Relaxed structures: R-3m Bi2Se3(0001) on P63/mmc K3P(0001)

7 cells of Bi2Se3(0001) on 4 of K3P(0001), with [1-540] along [11-20]; the film is strained by +2.8% and +2.8% in the plane and −2.9% along its normal. The learned potential PET-MAD placed the film on the substrate, for up to three pairs of terminations. DFT then relaxed up to 6 Å on each side of the interface, with the rest of the substrate held and the rest of the film rigid, and the same atoms of each slab alone.

The interface (42 Bi, 60 K, 20 P and 63 Se atoms), relaxed in r2SCAN+rVV10:
185
Lattice="11.2835 0 0 -5.6418 9.7718 0 0 0 64.8" pbc="T T F"
K 0.009 3.259 6.605
K 5.651 3.259 6.605
K -2.812 8.145 6.605
K 2.83 8.145 6.605
K -2.812 4.884 8.348
K 2.83 4.884 8.348
K -5.633 9.77 8.348
K 0.009 9.77 8.348
P 2.817 1.619 8.364
P 8.459 1.619 8.364
P -0.004 6.505 8.364
P 5.638 6.505 8.364
K -0.001 3.256 10.057
K 5.641 3.256 10.057
K -2.822 8.141 10.057
K 2.82 8.141 10.057
K 2.821 1.629 11.687
K 8.463 1.629 11.687
K 0 6.515 11.687
K 5.642 6.515 11.687
K 0 0 13.37
K 5.642 0 13.37
P 0 3.257 13.37
P 5.642 3.257 13.37
K -2.821 4.886 13.37
K 2.821 4.886 13.37
P -2.821 8.143 13.37
P 2.821 8.143 13.37
K 2.821 1.629 15.053
K 8.463 1.629 15.053
K 0 6.515 15.053
K 5.642 6.515 15.053
K 0 3.257 16.67
K 5.642 3.257 16.67
K -2.821 8.143 16.67
K 2.821 8.143 16.67
K 0 0 18.353
K 5.642 0 18.353
P 2.821 1.629 18.353
P 8.463 1.629 18.353
K -2.821 4.886 18.353
K 2.821 4.886 18.353
P 0 6.515 18.353
P 5.642 6.515 18.353
K 0 3.257 20.037
K 5.642 3.257 20.037
K -2.821 8.143 20.037
K 2.821 8.143 20.037
K 2.821 1.629 21.654
K 8.463 1.629 21.654
K 0 6.515 21.654
K 5.642 6.515 21.654
K 0 0 23.337
K 5.642 0 23.337
P 0 3.257 23.337
P 5.642 3.257 23.337
K -2.821 4.886 23.337
K 2.821 4.886 23.337
P -2.821 8.143 23.337
P 2.821 8.143 23.337
K 2.821 1.629 25.02
K 8.463 1.629 25.02
K 0 6.515 25.02
K 5.642 6.515 25.02
K 5.471 3.106 26.848
K 2.817 8.133 26.788
K -2.859 8.361 26.844
K 0.223 3.195 26.853
K 8.462 4.868 27.557
P 2.823 1.626 28.154
P 8.532 1.623 28.205
P 5.621 6.44 28.206
P -0.057 6.56 28.206
K 0.09 0.346 29.369
K 3.107 4.62 29.399
K -0.358 9.655 29.38
K 2.825 8.143 30.136
K 6.765 3.13 30.391
K -0.443 4.265 30.394
K -3.457 7.218 30.386
Se 7.636 0.659 32.519
Se 1.252 6.243 32.52
Se 5.245 7.69 32.517
Se 0.419 2.032 32.552
Se 4.404 3.484 32.554
Se 8.473 4.865 32.568
Se -1.972 9.078 32.556
Bi 5.26 1.176 34.097
Bi 9.304 2.51 34.087
Bi 2.007 3.946 34.096
Bi 6.011 5.348 34.086
Bi -1.173 6.776 34.086
Bi 2.834 8.137 34.126
Bi -4.408 9.513 34.094
Se 10.086 0.225 35.854
Se 2.831 1.617 35.877
Se 6.858 3.036 35.853
Se -0.406 4.397 35.852
Se 3.639 5.809 35.852
Se -3.594 7.197 35.852
Se 0.416 8.6 35.854
Bi 7.667 0.695 37.79
Bi 0.414 2.091 37.79
Bi 4.443 3.486 37.79
Bi -2.81 4.883 37.79
Bi 1.22 6.278 37.79
Bi 5.249 7.674 37.79
Bi -2.004 9.07 37.79
Se 5.25 1.159 39.288
Se 9.279 2.555 39.288
Se 2.026 3.951 39.288
Se 6.056 5.347 39.288
Se -1.198 6.743 39.288
Se 2.832 8.139 39.288
Se -4.422 9.535 39.288
Se 10.087 0.229 41.978
Se 2.833 1.625 41.978
Se 6.863 3.021 41.978
Se -0.391 4.417 41.978
Se 3.639 5.813 41.978
Se -3.614 7.209 41.978
Se 0.415 8.605 41.978
Bi 7.67 0.696 43.476
Bi 0.416 2.092 43.476
Bi 4.446 3.488 43.476
Bi -2.808 4.884 43.476
Bi 1.222 6.28 43.476
Bi 5.252 7.676 43.476
Bi -2.002 9.072 43.476
Se 5.251 1.159 45.36
Se 9.28 2.555 45.36
Se 2.027 3.951 45.36
Se 6.056 5.347 45.36
Se -1.197 6.743 45.36
Se 2.833 8.139 45.36
Se -4.421 9.535 45.36
Bi 10.085 0.229 47.245
Bi 2.832 1.625 47.245
Bi 6.861 3.021 47.245
Bi -0.392 4.417 47.245
Bi 3.637 5.813 47.245
Bi -3.616 7.209 47.245
Bi 0.414 8.605 47.245
Se 7.668 0.694 48.743
Se 0.414 2.09 48.743
Se 4.444 3.486 48.743
Se -2.81 4.882 48.743
Se 1.22 6.278 48.743
Se 5.25 7.674 48.743
Se -2.004 9.07 48.743
Se 5.251 1.159 51.433
Se 9.281 2.555 51.433
Se 2.027 3.951 51.433
Se 6.057 5.347 51.433
Se -1.196 6.743 51.433
Se 2.833 8.139 51.433
Se -4.42 9.535 51.433
Bi 10.088 0.231 52.931
Bi 2.834 1.627 52.931
Bi 6.864 3.023 52.931
Bi -0.39 4.419 52.931
Bi 3.64 5.815 52.931
Bi -3.614 7.211 52.931
Bi 0.416 8.607 52.931
Se 7.668 0.7 54.797
Se 0.414 2.096 54.797
Se 4.444 3.492 54.797
Se -2.81 4.888 54.797
Se 1.22 6.284 54.797
Se 5.25 7.68 54.797
Se -2.004 9.076 54.797
Bi 5.246 1.167 56.693
Bi 9.275 2.563 56.693
Bi 2.022 3.959 56.693
Bi 6.051 5.355 56.693
Bi -1.202 6.751 56.693
Bi 2.828 8.147 56.693
Bi -4.426 9.543 56.693
Se 10.082 0.239 58.166
Se 2.828 1.635 58.166
Se 6.858 3.031 58.166
Se -0.396 4.427 58.166
Se 3.634 5.823 58.166
Se -3.619 7.219 58.166
Se 0.41 8.615 58.166

The strained slab of R-3m Bi2Se3(0001) alone (42 Bi and 63 Se atoms), relaxed in r2SCAN+rVV10:
105
Lattice="11.2835 0 0 -5.6418 9.7718 0 0 0 40.32" pbc="T T F"
Se 7.668 0.686 7.355
Se 0.415 2.082 7.355
Se 4.445 3.478 7.355
Se -2.809 4.874 7.355
Se 1.221 6.27 7.355
Se 5.251 7.666 7.355
Se -2.003 9.062 7.355
Bi 5.248 1.151 8.828
Bi 9.278 2.547 8.828
Bi 2.024 3.943 8.828
Bi 6.054 5.339 8.828
Bi -1.2 6.735 8.828
Bi 2.83 8.131 8.828
Bi -4.424 9.527 8.828
Se 10.084 0.215 10.723
Se 2.831 1.611 10.723
Se 6.86 3.007 10.723
Se -0.393 4.403 10.723
Se 3.636 5.799 10.723
Se -3.617 7.195 10.723
Se 0.413 8.591 10.723
Bi 7.663 0.677 12.589
Bi 0.409 2.074 12.589
Bi 4.439 3.469 12.589
Bi 8.469 4.865 12.589
Bi 1.215 6.261 12.589
Bi 5.245 7.657 12.589
Bi -2.009 9.053 12.589
Se 5.245 1.142 14.088
Se 9.275 2.538 14.088
Se 2.021 3.934 14.088
Se 6.051 5.33 14.088
Se -1.203 6.726 14.088
Se 2.827 8.122 14.088
Se -4.427 9.518 14.088
Se 10.082 0.212 16.777
Se 2.829 1.608 16.777
Se 6.858 3.004 16.777
Se -0.395 4.4 16.777
Se 3.635 5.796 16.777
Se -3.619 7.191 16.777
Se 0.411 8.588 16.777
Bi 7.665 0.679 18.275
Bi 0.411 2.075 18.275
Bi 4.441 3.471 18.275
Bi 8.471 4.867 18.275
Bi 1.217 6.263 18.275
Bi 5.247 7.659 18.275
Bi -2.007 9.055 18.275
Se 5.246 1.142 20.16
Se 9.276 2.538 20.16
Se 2.022 3.934 20.16
Se 6.052 5.33 20.16
Se -1.202 6.726 20.16
Se 2.828 8.122 20.16
Se -4.426 9.518 20.16
Bi 10.081 0.212 22.045
Bi 2.827 1.608 22.045
Bi 6.857 3.004 22.045
Bi -0.397 4.4 22.045
Bi 3.633 5.796 22.045
Bi -3.621 7.192 22.045
Bi 0.409 8.588 22.045
Se 7.663 0.677 23.543
Se 0.409 2.073 23.543
Se 4.439 3.469 23.543
Se 8.469 4.865 23.543
Se 1.215 6.261 23.543
Se 5.245 7.657 23.543
Se -2.009 9.053 23.543
Se 5.246 1.142 26.232
Se 9.276 2.538 26.232
Se 2.023 3.934 26.232
Se 6.052 5.33 26.232
Se -1.201 6.726 26.232
Se 2.829 8.122 26.232
Se -4.425 9.518 26.232
Bi 10.083 0.214 27.73
Bi 2.829 1.61 27.73
Bi 6.859 3.006 27.73
Bi -0.395 4.402 27.73
Bi 3.635 5.798 27.73
Bi -3.619 7.194 27.73
Bi 0.411 8.59 27.73
Se 7.663 0.683 29.597
Se 0.409 2.079 29.597
Se 4.439 3.475 29.597
Se 8.469 4.871 29.597
Se 1.215 6.267 29.597
Se 5.245 7.662 29.597
Se -2.009 9.059 29.597
Bi 5.241 1.15 31.492
Bi 9.271 2.546 31.492
Bi 2.017 3.942 31.492
Bi 6.047 5.338 31.492
Bi -1.207 6.734 31.492
Bi 2.823 8.13 31.492
Bi -4.431 9.526 31.492
Se 10.077 0.222 32.965
Se 2.823 1.618 32.965
Se 6.853 3.014 32.965
Se -0.4 4.41 32.965
Se 3.63 5.806 32.965
Se -3.624 7.202 32.965
Se 0.406 8.598 32.965
